Relaxed crystal structures

CsLi3Cd2Se4 (I-4m2), relaxed in r2SCAN:
{"group": "I-4m2", "cell": {"a": 4.377, "c": 26.951}, "sites": [["Cs", "2a", 0, 0, 0], ["Li", "2d", 0, 0.5, 0.75], ["Li", "4f", 0, 0.5, 0.865], ["Cd", "4f", 0, 0.5, 0.1403], ["Se", "4e", 0, 0, 0.4176], ["Se", "4e", 0, 0, 0.1951]]}

Cs2Cd5S6 (Pm), relaxed in r2SCAN:
{"group": "Pm", "cell": {"a": 7.387, "b": 4.164, "c": 12.208, "beta": 90.16}, "sites": [["Cs", "1a", 0.333, 0, 0], ["Cs", "1b", 0.8301, 0.5, -0.0427], ["S", "1a", 0.002, 0, 0.2026], ["S", "1b", 0.4945, 0.5, 0.2073], ["Cd", "1a", 0.3289, 0, 0.2877], ["Cd", "1b", 0.8295, 0.5, 0.2731], ["S", "1a", 0.3345, 0, 0.4969], ["S", "1b", 0.8206, 0.5, 0.4824], ["Cd", "1a", 0.694, 0, 0.575], ["Cd", "1b", 0.1421, 0.5, 0.5464], ["S", "1a", 0.6509, 0, 0.7755], ["S", "1b", 0.1485, 0.5, 0.7608], ["Cd", "1a", 0.3323, 0, 0.7237]]}

CsYCd2Se4 (P3m1), relaxed in r2SCAN:
{"group": "P3m1", "cell": {"a": 4.288, "c": 15.476}, "sites": [["Cs", "1c", "2/3", "1/3", 0], ["Se", "1a", 0, 0, 0.1692], ["Cd", "1b", "1/3", "2/3", 0.235], ["Se", "1b", "1/3", "2/3", 0.4057], ["Cd", "1c", "2/3", "1/3", 0.4647], ["Se", "1c", "2/3", "1/3", 0.6359], ["Y", "1a", 0, 0, 0.7312], ["Se", "1b", "1/3", "2/3", 0.8307]]}

CsLi3Cd2Se4 (P3m1), relaxed in r2SCAN:
{"group": "P3m1", "cell": {"a": 4.336, "c": 15.498}, "sites": [["Cs", "1c", "2/3", "1/3", 0], ["Se", "1a", 0, 0, 0.1751], ["Cd", "1b", "1/3", "2/3", 0.2371], ["Li", "1a", 0, 0, 0.3687], ["Se", "1b", "1/3", "2/3", 0.4066], ["Li", "1c", "2/3", "1/3", 0.4905], ["Se", "1a", 0, 0, 0.6075], ["Cd", "1b", "1/3", "2/3", 0.6712], ["Li", "1a", 0, 0, 0.7986], ["Se", "1b", "1/3", "2/3", 0.8399]]}

CsLi3Cd2Se4 (Imm2), relaxed in r2SCAN:
{"group": "Imm2", "cell": {"a": 4.356, "b": 4.379, "c": 27.204}, "sites": [["Cs", "2a", 0, 0, 0], ["Li", "2b", 0, 0.5, 0.7481], ["Li", "2b", 0, 0.5, 0.6338], ["Li", "2b", 0, 0.5, 0.3595], ["Cd", "2b", 0, 0.5, 0.1397], ["Cd", "2b", 0, 0.5, 0.8645], ["Se", "2a", 0, 0, 0.4194], ["Se", "2a", 0, 0, 0.582], ["Se", "2a", 0, 0, 0.1939], ["Se", "2a", 0, 0, 0.8072]]}

CsLi3Cd2Se4 (P-3m1), relaxed in r2SCAN:
{"group": "P-3m1", "cell": {"a": 4.336, "c": 15.424}, "sites": [["Cs", "1a", 0, 0, 0], ["Li", "1b", 0, 0, 0.5], ["Se", "2d", "1/3", "2/3", 0.1684], ["Cd", "2d", "2/3", "1/3", 0.234], ["Li", "2d", "1/3", "2/3", 0.3739], ["Se", "2d", "2/3", "1/3", 0.403]]}

CsLiCdSe2 (P42/mmc), relaxed in r2SCAN:
{"group": "P4_2/mmc", "cell": {"a": 4.407, "c": 14.83}, "sites": [["Cs", "2c", 0, 0.5, 0], ["Cd", "2e", 0, 0, 0.25], ["Li", "2f", 0.5, 0.5, 0.25], ["Se", "4i", 0, 0.5, 0.3515]]}
